Relaxed structures from a DFT study of interstitial Cu at the intrinsic stacking fault on (111) in ZnSe (F-43m)

They can include metastable forms and reference structures, such as a clean host or a free molecule. Learned potentials proposed many of the starting structures, and made any amorphous part.

A guest at one site (CuSe96Zn96, charge +1), relaxed in r2SCAN:
193
Lattice="12.0207 -6.9402 0 0 13.8803 0 0 0 26.1967" pbc="T T T"
Se 10.013 -3.468 2.435
Se 4.006 -0.001 2.436
Se 8.012 0 2.435
Se 12.019 0 2.438
Se 2.002 3.469 2.436
Se 6.018 3.474 2.429
Se 10.019 3.47 2.437
Se 4.006 6.938 2.435
Se 8.015 6.941 2.437
Se 12.019 6.939 2.437
Se 2.003 10.404 2.435
Se 6.01 10.408 2.438
Zn 12.014 -4.625 3.232
Zn 6.011 -1.159 3.24
Zn 10.015 -1.155 3.243
Zn 4.016 2.318 3.219
Zn 8.017 2.313 3.241
Zn 2.002 5.784 3.24
Zn 6.012 5.786 3.241
Zn 10.015 5.782 3.244
Zn 4.008 9.25 3.243
Zn -0.001 9.253 3.248
Zn 8.013 9.252 3.248
Zn 2.002 12.716 3.232
Se 8.016 -4.628 5.709
Se 12.008 -4.622 5.699
Se 6.011 -1.162 5.703
Se 10.011 -1.154 5.703
Se 4.041 2.333 5.686
Se 8.021 2.315 5.701
Se 2 5.786 5.703
Se 6.016 5.788 5.701
Se 10.013 5.781 5.706
Se 4.007 9.246 5.703
Se 0.001 9.255 5.709
Se 2.001 12.71 5.699
Zn 2.029 1.171 6.344
Zn 8.015 -2.317 6.517
Zn 12.015 -2.304 6.498
Zn 6.03 1.148 6.501
Zn 10.02 1.158 6.518
Zn 4.01 4.648 6.501
Zn 8.01 4.624 6.519
Zn 12.008 4.625 6.52
Zn 2.001 8.099 6.517
Zn 6.013 8.098 6.518
Zn 10.01 8.086 6.52
Zn 4.013 11.557 6.498
Se 1.963 1.133 8.888
Se 8.002 -2.315 8.978
Se 11.969 -2.297 8.966
Se 6.025 1.156 8.965
Se 10.009 1.159 8.977
Se 4.014 4.64 8.965
Se 8.003 4.62 8.979
Se 12.006 4.618 8.982
Se 1.997 8.087 8.978
Se 6.008 8.089 8.977
Se 10.003 8.088 8.982
Se 3.996 11.513 8.966
Zn 4.081 -0.09 9.711
Zn 1.963 3.579 9.711
Zn 9.986 -3.487 9.806
Zn 8.024 -0.009 9.809
Zn 12.008 0.017 9.806
Zn 6.007 3.468 9.805
Zn 10 3.465 9.808
Zn 8.001 6.928 9.808
Zn 11.984 6.919 9.804
Zn 4.004 6.952 9.809
Zn 1.973 10.391 9.806
Zn 6.019 10.391 9.806
Cu 2.75 1.587 11.065
Se 9.985 -3.491 12.263
Se 4.04 -0.012 12.302
Se 8.016 -0.004 12.267
Se 12.016 -0.007 12.264
Se 2.01 3.504 12.302
Se 6.01 3.47 12.264
Se 10.006 3.463 12.267
Se 4.005 6.943 12.267
Se 8.002 6.933 12.267
Se 12.005 6.931 12.281
Se 1.969 10.392 12.263
Se 6.002 10.409 12.264
Zn 7.996 -2.31 13.111
Zn 11.926 -2.298 13.108
Zn 6.053 1.18 13.128
Zn 10.015 1.154 13.105
Zn 8.015 4.627 13.107
Zn 11.996 4.609 13.116
Zn 4.049 4.651 13.128
Zn 1.998 8.079 13.111
Zn 6.007 8.096 13.105
Zn 9.99 8.084 13.116
Zn 3.973 11.476 13.108
Zn 1.907 1.1 13.317
Se 8.012 -2.314 15.558
Se 12.016 -2.315 15.55
Se 6.017 1.159 15.569
Se 10.016 1.155 15.555
Se 4.013 4.631 15.569
Se 8.012 4.625 15.556
Se 12.016 4.623 15.563
Se 2.002 8.095 15.558
Se 6.009 8.097 15.555
Se 10.011 8.094 15.563
Se 4.003 11.563 15.55
Se 1.998 1.153 15.677
Zn 10.012 -3.473 16.389
Zn 4.042 -0.02 16.407
Zn 8.022 -0.004 16.391
Zn 12.018 0.003 16.383
Zn 2.004 3.51 16.407
Zn 6.016 3.473 16.398
Zn 10.01 3.465 16.387
Zn 4.008 6.949 16.391
Zn 8.006 6.936 16.387
Zn 11.98 6.916 16.423
Zn 1.999 10.406 16.389
Zn 6.012 10.406 16.383
Se 10.015 -3.471 18.83
Se 4.011 -0.006 18.844
Se 8.014 -0.003 18.833
Se 12.019 -0.002 18.827
Se 2 3.476 18.844
Se 6.01 3.469 18.838
Se 10.014 3.467 18.831
Se 4.005 6.941 18.833
Se 8.01 6.938 18.831
Se 2.002 10.408 18.83
Se 6.008 10.409 18.827
Se 12.011 6.934 18.856
Zn 12.017 2.311 19.649
Zn 8.011 9.251 19.649
Zn 12.015 -4.625 19.657
Zn 6.016 -1.163 19.658
Zn 10.018 -1.158 19.652
Zn 4.007 2.313 19.654
Zn 8.013 2.31 19.654
Zn 2.002 5.791 19.658
Zn 6.007 5.784 19.654
Zn 10.005 5.776 19.662
Zn 4.007 9.254 19.652
Zn 2.002 12.717 19.657
Se 12.019 -4.627 22.103
Se 6.011 -1.16 22.103
Se 10.017 -1.158 22.099
Se 4.005 2.312 22.101
Se 8.012 2.311 22.101
Se 12.019 2.312 22.097
Se 2.002 5.785 22.103
Se 6.008 5.783 22.101
Se 10.013 5.781 22.106
Se 4.006 9.253 22.1
Se 8.012 9.252 22.097
Se 2.003 12.721 22.103
Zn 8.015 -2.316 22.915
Zn 12.019 -2.313 22.917
Zn 2.002 1.155 22.915
Zn 6.009 1.155 22.914
Zn 10.017 1.156 22.915
Zn 4.005 4.626 22.914
Zn 8.01 4.624 22.917
Zn 12.019 4.624 22.915
Zn 2.002 8.098 22.915
Zn 6.009 8.096 22.915
Zn 10.014 8.096 22.915
Zn 4.007 11.565 22.917
Se 10.016 -5.784 25.367
Se 8.013 -2.314 25.367
Se 12.019 -2.313 25.368
Se 2.002 1.156 25.367
Se 6.009 1.156 25.366
Se 10.016 1.156 25.367
Se 4.006 4.626 25.366
Se 8.015 4.627 25.367
Se 2.002 8.096 25.367
Se 6.01 8.096 25.367
Se 0 11.566 25.367
Se 4.007 11.565 25.368
Zn 10.016 -3.47 26.175
Zn 4.006 -0.002 26.175
Zn 8.013 -0.001 26.175
Zn 12.019 0 26.178
Zn 2.002 3.47 26.175
Zn 6.011 3.47 26.171
Zn 10.017 3.469 26.177
Zn 4.006 6.939 26.175
Zn 8.013 6.94 26.177
Zn 12.019 6.939 26.175
Zn 2.003 10.408 26.175
Zn 6.01 10.408 26.178

A guest at one site (CuSe96Zn96, charge +1), relaxed in r2SCAN:
193
Lattice="12.0207 -6.9402 0 0 13.8803 0 0 0 26.1967" pbc="T T T"
Zn 6.011 -3.469 0.005
Zn 10.017 -3.471 0.005
Zn 4.006 -0.051 0.032
Zn 8.114 -0.058 0.038
Zn 1.958 3.496 0.032
Zn 6.054 3.496 0.032
Zn 10.017 3.469 0.005
Zn 0.001 6.942 0.005
Zn 8.012 6.941 0.005
Zn 11.919 6.882 0.038
Zn 4.006 7.057 0.038
Zn 2.001 10.412 0.005
Se 10.014 -3.467 2.447
Se 12.017 0.002 2.447
Se 10.019 3.473 2.447
Se 8.016 6.942 2.447
Se 2.003 10.408 2.447
Se 6.009 10.408 2.447
Se 0.001 0.002 2.461
Se 4.006 0.001 2.459
Se 8.011 0.002 2.46
Se 2.003 3.471 2.459
Se 6.01 3.471 2.459
Se 4.006 6.938 2.461
Zn 8.013 -4.626 3.276
Zn 12.011 -4.62 3.279
Zn 6.009 -1.167 3.279
Zn 10.02 -1.158 3.282
Zn 4.006 2.314 3.282
Zn 8.022 2.32 3.279
Zn 1.993 5.788 3.279
Zn 6.019 5.788 3.279
Zn 10.013 5.782 3.282
Zn -0.001 9.254 3.276
Zn 4.006 9.258 3.282
Zn 2.004 12.714 3.279
Se 8.013 -4.626 5.719
Se 2.003 -1.157 5.721
Se 6.01 -1.157 5.721
Se 10.017 -1.156 5.723
Se -0.001 2.314 5.721
Se 4.006 2.314 5.722
Se 8.014 2.314 5.721
Se 2.002 5.785 5.721
Se 6.01 5.784 5.721
Se 10.016 5.784 5.723
Se -0.001 9.254 5.719
Se 4.006 9.254 5.723
Zn 10.016 -5.782 6.542
Zn 4.006 -2.313 6.543
Zn 8.013 -2.314 6.542
Zn 2.002 1.157 6.542
Zn 6.011 1.157 6.542
Zn 10.018 1.158 6.542
Zn 0 4.627 6.544
Zn 4.006 4.629 6.542
Zn 8.013 4.627 6.543
Zn 2.002 8.098 6.542
Zn 6.011 8.098 6.542
Zn -0.001 11.566 6.542
Se 10.017 -5.783 8.988
Se 4.006 -2.312 8.989
Se 8.013 -2.313 8.989
Se 2.003 1.157 8.988
Se 6.01 1.157 8.988
Se 10.017 1.157 8.988
Se 0 4.627 8.989
Se 4.006 4.628 8.988
Se 8.013 4.627 8.989
Se 2.003 8.097 8.988
Se 6.01 8.097 8.988
Se 0 11.568 8.988
Zn 6.01 -3.47 9.81
Zn 10.016 -3.47 9.81
Zn -0.001 0.001 9.81
Zn 4.006 0.001 9.81
Zn 8.013 0.001 9.81
Zn 2.003 3.471 9.81
Zn 6.01 3.471 9.81
Zn 10.017 3.471 9.81
Zn -0.001 6.941 9.81
Zn 4.006 6.941 9.81
Zn 8.013 6.941 9.81
Zn 2.003 10.411 9.81
Se 6.01 -3.47 12.267
Se 10.016 -3.47 12.267
Se 0 0.001 12.267
Se 4.006 0.001 12.267
Se 8.013 0.001 12.267
Se 2.003 3.471 12.267
Se 6.01 3.471 12.267
Se 10.017 3.471 12.267
Se -0.001 6.941 12.267
Se 4.006 6.941 12.267
Se 8.013 6.941 12.267
Se 2.003 10.411 12.267
Zn 10.017 -5.783 13.086
Zn 4.006 -2.314 13.084
Zn 8.013 -2.313 13.086
Zn 12.019 -2.312 13.084
Zn 2.003 1.157 13.085
Zn 6.01 1.157 13.085
Zn 10.017 1.157 13.086
Zn 4.006 4.628 13.085
Zn 8.014 4.628 13.084
Zn 2.003 8.097 13.086
Zn 6.01 8.097 13.086
Zn 0 11.567 13.086
Se 10.017 -5.783 15.547
Se 8.013 -2.313 15.547
Se 12.017 -2.311 15.545
Se 2.003 1.157 15.548
Se 6.01 1.157 15.548
Se 10.017 1.157 15.547
Se 4.006 4.627 15.548
Se 8.017 4.629 15.545
Se 2.003 8.097 15.547
Se 6.01 8.097 15.547
Se 0 11.567 15.547
Se 4.006 11.564 15.545
Zn 4.006 -0.005 16.347
Zn 1.998 3.473 16.347
Zn 6.015 3.473 16.347
Zn 12.019 -6.94 16.355
Zn 6.011 -3.47 16.357
Zn 10.016 -3.47 16.357
Zn 8.015 0 16.355
Zn 10.018 3.47 16.357
Zn 0 6.942 16.357
Zn 4.007 6.942 16.355
Zn 8.013 6.942 16.357
Zn 2.002 10.41 16.357
Se 6.011 -3.471 18.817
Se 10.015 -3.47 18.817
Se 4.006 -0.016 18.814
Se 8.016 -0.001 18.816
Se 12.019 0.002 18.817
Se 1.989 3.479 18.814
Se 6.024 3.479 18.814
Se 10.018 3.471 18.817
Se 4.006 6.944 18.816
Se 8.014 6.942 18.817
Se 12.017 6.939 18.816
Se 2.002 10.409 18.817
Zn 4.007 2.314 19.494
Zn 8.013 -4.626 19.626
Zn 12.011 -4.633 19.623
Zn 6.021 -1.161 19.623
Zn 10.02 -1.158 19.626
Zn 8.023 2.307 19.623
Zn 2.004 5.796 19.623
Zn 6.009 5.796 19.623
Zn 10.014 5.782 19.626
Zn 0 9.254 19.626
Zn 4.006 9.258 19.626
Zn 1.992 12.719 19.623
Se 8.013 -4.626 22.088
Se 12.01 -4.62 22.087
Se 6.01 -1.168 22.087
Se 10.017 -1.156 22.087
Se 4.006 2.314 22.052
Se 8.023 2.32 22.087
Se 1.993 5.79 22.087
Se 6.02 5.79 22.087
Se 10.016 5.784 22.087
Se -0.001 9.254 22.088
Se 4.006 9.254 22.087
Se 2.003 12.712 22.087
Zn 8.021 -2.316 22.9
Zn 12.015 -2.31 22.906
Zn 1.958 1.131 22.873
Zn 6.054 1.131 22.873
Zn 10.023 1.152 22.9
Zn 8.019 4.631 22.906
Zn 12.012 4.624 22.9
Zn 4.006 4.679 22.873
Zn 2.004 8.106 22.9
Zn 6.009 8.106 22.9
Zn 10.01 8.092 22.9
Zn 4.006 11.561 22.906
Cu 4.007 2.314 24.533
Se 10.007 -5.777 25.359
Se 8.013 -2.324 25.359
Se 12.01 -2.307 25.362
Se 1.975 1.141 25.379
Se 6.038 1.141 25.379
Se 10.026 1.163 25.359
Se 8.023 4.633 25.361
Se 4.006 4.66 25.379
Se 1.993 8.103 25.359
Se 6.02 8.103 25.359
Se 0 11.556 25.359
Se 4.006 11.556 25.361

A guest at one site (CuSe96Zn96, charge +1), relaxed in r2SCAN:
193
Lattice="12.0207 -6.9402 0 0 13.8803 0 0 0 26.1967" pbc="T T T"
Se 12.016 -6.939 2.435
Se 10.004 -3.463 2.428
Se 4.003 0.002 2.436
Se 8.007 0.004 2.436
Se 12.016 0 2.434
Se 1.999 3.472 2.435
Se 6.01 3.475 2.434
Se 10.012 3.471 2.437
Se 4.003 6.943 2.437
Se 8.011 6.943 2.434
Se 1.998 10.407 2.434
Se 6.003 10.413 2.436
Zn 12.006 -4.619 3.218
Zn 6.007 -1.155 3.243
Zn 10.01 -1.152 3.24
Zn 4.009 2.318 3.23
Zn 8.009 2.315 3.246
Zn 12.015 2.312 3.242
Zn 2 5.787 3.239
Zn 6.008 5.788 3.242
Zn 10.012 5.784 3.239
Zn 4.003 9.256 3.247
Zn 8.005 9.256 3.24
Zn 2 12.719 3.231
Se 11.982 -4.605 5.684
Se 6.009 -1.157 5.705
Se 10.006 -1.149 5.7
Se 4.014 2.321 5.698
Se 8.006 2.315 5.707
Se 12.016 2.308 5.702
Se 2.002 5.789 5.702
Se 6.012 5.789 5.702
Se 10.011 5.781 5.702
Se 4.001 9.258 5.707
Se 8.001 9.258 5.7
Se 2 12.713 5.698
Zn 1.973 1.174 6.343
Zn 4.015 -2.312 6.519
Zn 8.012 -2.313 6.518
Zn 12.013 -2.29 6.5
Zn 6.013 1.149 6.519
Zn 10.009 1.16 6.516
Zn 4.007 4.639 6.497
Zn 8.008 4.626 6.516
Zn 12.009 4.619 6.497
Zn 2.001 8.102 6.516
Zn 6.002 8.101 6.516
Zn 9.992 8.091 6.5
Se 2.039 1.135 8.887
Se 4.016 -2.319 8.981
Se 8.019 -2.317 8.977
Se 12.008 -2.298 8.965
Se 6.02 1.15 8.98
Se 10.014 1.151 8.976
Se 4.053 4.646 8.965
Se 8.02 4.628 8.977
Se 2.005 8.09 8.977
Se 6.013 8.101 8.976
Se 9.997 8.099 8.964
Se 0.006 11.516 8.965
Zn 2.039 3.581 9.71
Zn 11.94 6.853 9.71
Zn 6.022 -3.473 9.807
Zn 10.015 -3.47 9.804
Zn 4.038 -0.018 9.802
Zn 8.022 -0.01 9.807
Zn 12.018 0.015 9.808
Zn 6.037 3.456 9.805
Zn 10.004 3.453 9.805
Zn 7.999 6.934 9.808
Zn 4.014 6.959 9.805
Zn 2.028 10.394 9.805
Cu 1.251 1.589 11.065
Se 6.016 -3.474 12.266
Se 10.012 -3.468 12.263
Se 4.017 -0.006 12.28
Se 8.02 -0.004 12.265
Se 12.018 0.006 12.266
Se 1.991 3.507 12.3
Se 6.037 3.452 12.261
Se 10.02 3.472 12.263
Se 4.006 6.935 12.263
Se 8.006 6.939 12.266
Se 11.982 6.931 12.301
Se 2.032 10.395 12.262
Zn 8.007 -2.31 13.106
Zn 11.973 -2.286 13.127
Zn 6.032 1.147 13.115
Zn 10.014 1.158 13.103
Zn 4.096 4.645 13.107
Zn 8.026 4.634 13.11
Zn 2.003 8.082 13.11
Zn 6.007 8.097 13.103
Zn 9.969 8.123 13.127
Zn 0.028 11.479 13.107
Zn 4.026 11.552 13.115
Zn 2.095 1.104 13.316
Se 4.006 4.627 15.549
Se 12.019 4.625 15.549
Se 8.011 -2.312 15.555
Se 12.009 -2.307 15.568
Se 6.011 1.156 15.562
Se 10.014 1.159 15.553
Se 8.011 4.629 15.557
Se 2 8.097 15.557
Se 6.006 8.097 15.553
Se 10.005 8.102 15.568
Se 4.007 11.565 15.562
Se 2.003 1.156 15.676
Zn 10.006 -3.464 16.397
Zn 4.042 -0.021 16.423
Zn 8.017 -0.002 16.386
Zn 12.015 0.011 16.39
Zn 1.998 3.512 16.406
Zn 6.011 3.47 16.387
Zn 10.011 3.468 16.382
Zn 4.005 6.946 16.382
Zn 8 6.939 16.39
Zn 11.981 6.922 16.406
Zn 2.003 10.409 16.388
Zn 6.012 10.407 16.386
Se 6.009 -3.47 18.83
Se 10.012 -3.468 18.837
Se 8.012 0 18.83
Se 12.017 0.004 18.832
Se 2.001 3.478 18.843
Se 6.007 3.472 18.829
Se 10.014 3.472 18.826
Se 4.003 6.941 18.826
Se 8.008 6.94 18.832
Se 12.012 6.937 18.843
Se 1.999 10.41 18.829
Se 4.011 -0.003 18.855
Zn 8.012 2.314 19.648
Zn 4.005 9.254 19.648
Zn 12.015 -4.624 19.653
Zn 6.018 -1.162 19.661
Zn 10.015 -1.153 19.653
Zn 4.008 2.318 19.656
Zn 12.016 2.316 19.651
Zn 2 5.794 19.657
Zn 6.005 5.785 19.651
Zn 10.006 5.78 19.657
Zn 8.009 9.253 19.653
Zn 1.999 12.72 19.656
Se 12.017 -4.626 22.099
Se 6.009 -1.157 22.105
Se 10.014 -1.155 22.1
Se 4.004 2.316 22.102
Se 8.01 2.315 22.096
Se 12.016 2.316 22.098
Se 2 5.787 22.102
Se 6.005 5.785 22.098
Se 10.011 5.783 22.102
Se 4.003 9.255 22.096
Se 8.01 9.254 22.1
Se 1.999 12.724 22.102
Zn 8.012 -2.313 22.916
Zn 12.017 -2.312 22.913
Zn 2 1.158 22.914
Zn 6.008 1.159 22.914
Zn 10.013 1.159 22.914
Zn 4.003 4.63 22.916
Zn 8.008 4.627 22.914
Zn 12.016 4.627 22.916
Zn 2 8.101 22.914
Zn 6.006 8.098 22.914
Zn 10.013 8.098 22.913
Zn 4.003 11.567 22.914
Se 10.013 -5.782 25.365
Se 8.008 -2.311 25.366
Se 12.017 -2.312 25.365
Se 1.999 1.158 25.366
Se 6.006 1.159 25.366
Se 10.013 1.158 25.365
Se 4.003 4.63 25.367
Se 8.01 4.628 25.366
Se 12.015 4.628 25.367
Se 1.999 8.098 25.366
Se 6.006 8.099 25.365
Se 4.002 11.568 25.366
Zn 10.011 -3.467 26.169
Zn 4.003 0.001 26.174
Zn 8.009 0.003 26.176
Zn 12.016 0.002 26.174
Zn 2 3.472 26.174
Zn 6.007 3.473 26.174
Zn 10.012 3.471 26.177
Zn 4.003 6.943 26.177
Zn 8.01 6.942 26.174
Zn 12.016 6.941 26.174
Zn 1.999 10.411 26.174
Zn 6.005 10.412 26.176

A guest at one site (CuSe96Zn96, charge +1), relaxed in r2SCAN:
193
Lattice="12.0207 -6.9402 0 0 13.8803 0 0 0 26.1967" pbc="T T T"
Cu 2.012 1.162 1.604
Se 6.02 -3.476 2.429
Se 10.017 -3.458 2.432
Se 4.045 -0.01 2.449
Se 8.033 0.012 2.429
Se 2.014 3.508 2.449
Se 6.03 3.481 2.431
Se 10.028 3.464 2.429
Se 12.002 6.929 2.449
Se 0 6.952 2.429
Se 4.027 6.951 2.429
Se 8.014 6.952 2.429
Se 2.014 10.404 2.432
Zn 8.024 -4.623 3.272
Zn 11.986 -4.596 3.298
Zn 6.121 -1.209 3.305
Zn 10.029 -1.15 3.272
Zn 4.06 2.344 3.299
Zn 8.023 2.318 3.271
Zn 9.924 5.73 3.306
Zn 6.019 5.79 3.271
Zn 2.013 5.906 3.305
Zn 0.009 9.261 3.272
Zn 4.019 9.26 3.272
Zn 2.013 12.678 3.298
Se 8.021 -4.619 5.714
Se 2.014 -1.151 5.725
Se 6.018 -1.15 5.727
Se 10.024 -1.15 5.714
Se 0.01 2.319 5.725
Se 4.017 2.319 5.726
Se 8.026 2.321 5.714
Se 2.013 5.787 5.727
Se 6.023 5.791 5.714
Se 10.029 5.79 5.728
Se 0.011 9.256 5.714
Se 4.016 9.256 5.714
Zn 10.019 -5.771 6.545
Zn 4.016 -2.318 6.546
Zn 8.027 -2.309 6.549
Zn 2.013 1.162 6.548
Zn 6.029 1.169 6.546
Zn 10.027 1.163 6.543
Zn 0 4.637 6.546
Zn 4.026 4.637 6.546
Zn 8.02 4.63 6.549
Zn 2.014 8.107 6.549
Zn 6.02 8.103 6.543
Zn 0.011 11.562 6.545
Se 10.027 -5.777 8.987
Se 4.017 -2.308 8.987
Se 8.024 -2.308 8.99
Se 2.014 1.163 8.988
Se 6.021 1.163 8.987
Se 10.027 1.163 8.986
Se 0.01 4.633 8.987
Se 4.017 4.633 8.988
Se 8.023 4.632 8.989
Se 2.014 8.103 8.99
Se 6.02 8.103 8.986
Se 0.01 11.572 8.987
Zn 6.021 -3.466 9.814
Zn 10.027 -3.464 9.815
Zn 0.009 0.005 9.813
Zn 4.018 0.005 9.814
Zn 8.025 0.007 9.814
Zn 2.013 3.477 9.814
Zn 6.02 3.476 9.816
Zn 10.027 3.475 9.814
Zn 0.009 6.947 9.814
Zn 4.018 6.947 9.814
Zn 8.023 6.947 9.814
Zn 2.014 10.416 9.815
Se 6.02 -3.464 12.266
Se 10.028 -3.464 12.267
Se 0.01 0.006 12.265
Se 4.017 0.006 12.265
Se 8.024 0.006 12.266
Se 2.014 3.476 12.265
Se 6.02 3.476 12.267
Se 10.028 3.476 12.266
Se 0.01 6.946 12.266
Se 4.017 6.946 12.266
Se 8.024 6.946 12.266
Se 2.013 10.416 12.267
Zn 10.027 -5.778 13.09
Zn 4.017 -2.307 13.09
Zn 8.024 -2.307 13.089
Zn 2.013 1.163 13.089
Zn 6.02 1.162 13.09
Zn 10.027 1.163 13.09
Zn 0.01 4.633 13.09
Zn 4.017 4.633 13.09
Zn 8.024 4.633 13.089
Zn 2.013 8.102 13.089
Zn 6.02 8.103 13.09
Zn 0.01 11.573 13.09
Se 10.028 -5.778 15.546
Se 4.017 -2.307 15.546
Se 8.023 -2.307 15.545
Se 2.014 1.163 15.546
Se 6.02 1.163 15.546
Se 10.027 1.163 15.546
Se 0.01 4.633 15.546
Se 4.017 4.633 15.546
Se 8.025 4.633 15.545
Se 2.014 8.102 15.545
Se 6.021 8.103 15.546
Se 0.01 11.573 15.546
Zn 6.021 -3.464 16.359
Zn 10.027 -3.464 16.357
Zn 0.01 0.006 16.359
Zn 4.017 0.006 16.359
Zn 8.024 0.006 16.359
Zn 2.014 3.476 16.359
Zn 6.021 3.477 16.357
Zn 10.027 3.476 16.359
Zn 0.01 6.946 16.359
Zn 4.017 6.946 16.359
Zn 8.024 6.946 16.359
Zn 2.014 10.415 16.357
Se 6.02 -3.464 18.815
Se 10.024 -3.462 18.813
Se 0.01 0.006 18.816
Se 4.017 0.006 18.816
Se 8.024 0.006 18.815
Se 2.014 3.476 18.816
Se 6.024 3.478 18.813
Se 10.028 3.476 18.815
Se 0.01 6.946 18.815
Se 4.017 6.946 18.815
Se 8.024 6.946 18.815
Se 2.014 10.412 18.813
Zn 8.023 -4.621 19.623
Zn 2.014 -1.156 19.613
Zn 6.022 -1.151 19.621
Zn 10.027 -1.149 19.623
Zn 0.005 2.322 19.613
Zn 4.022 2.322 19.613
Zn 8.025 2.319 19.623
Zn 2.014 5.791 19.621
Zn 6.021 5.791 19.623
Zn 10.026 5.789 19.621
Zn 0.009 9.259 19.623
Zn 4.018 9.259 19.623
Se 8.023 -4.621 22.084
Se 12.017 -4.613 22.081
Se 6.024 -1.152 22.083
Se 10.027 -1.149 22.084
Se 4.031 2.328 22.081
Se 8.026 2.319 22.083
Se 2.014 5.793 22.083
Se 6.021 5.791 22.083
Se 10.025 5.788 22.083
Se 0.01 9.258 22.084
Se 4.018 9.258 22.084
Se 2.014 12.713 22.081
Zn 2.014 1.163 22.76
Zn 10.018 -5.784 22.89
Zn 4.028 -2.312 22.89
Zn 8.027 -2.309 22.893
Zn 6.031 1.156 22.891
Zn 10.028 1.163 22.894
Zn 0.011 4.645 22.89
Zn 4.016 4.645 22.891
Zn 8.021 4.631 22.892
Zn 2.014 8.107 22.893
Zn 6.021 8.103 22.894
Zn -0.001 11.568 22.89
Se 2.014 1.163 25.319
Se 10.018 -5.771 25.354
Se 4.017 -2.32 25.354
Se 8.025 -2.307 25.354
Se 6.03 1.169 25.354
Se 10.028 1.163 25.355
Se 0 4.639 25.354
Se 4.028 4.638 25.354
Se 8.024 4.633 25.354
Se 2.014 8.103 25.354
Se 6.021 8.103 25.355
Se 0.011 11.561 25.354
Zn 4.061 -0.02 26.14
Zn 2.013 3.527 26.14
Zn 11.986 6.92 26.14
Zn 6.029 -3.467 26.167
Zn 10.022 -3.461 26.173
Zn 8.031 0.001 26.167
Zn 6.028 3.48 26.173
Zn 10.02 3.473 26.167
Zn 8.018 6.941 26.167
Zn 0.012 6.955 26.167
Zn 4.016 6.954 26.167
Zn 2.014 10.41 26.173
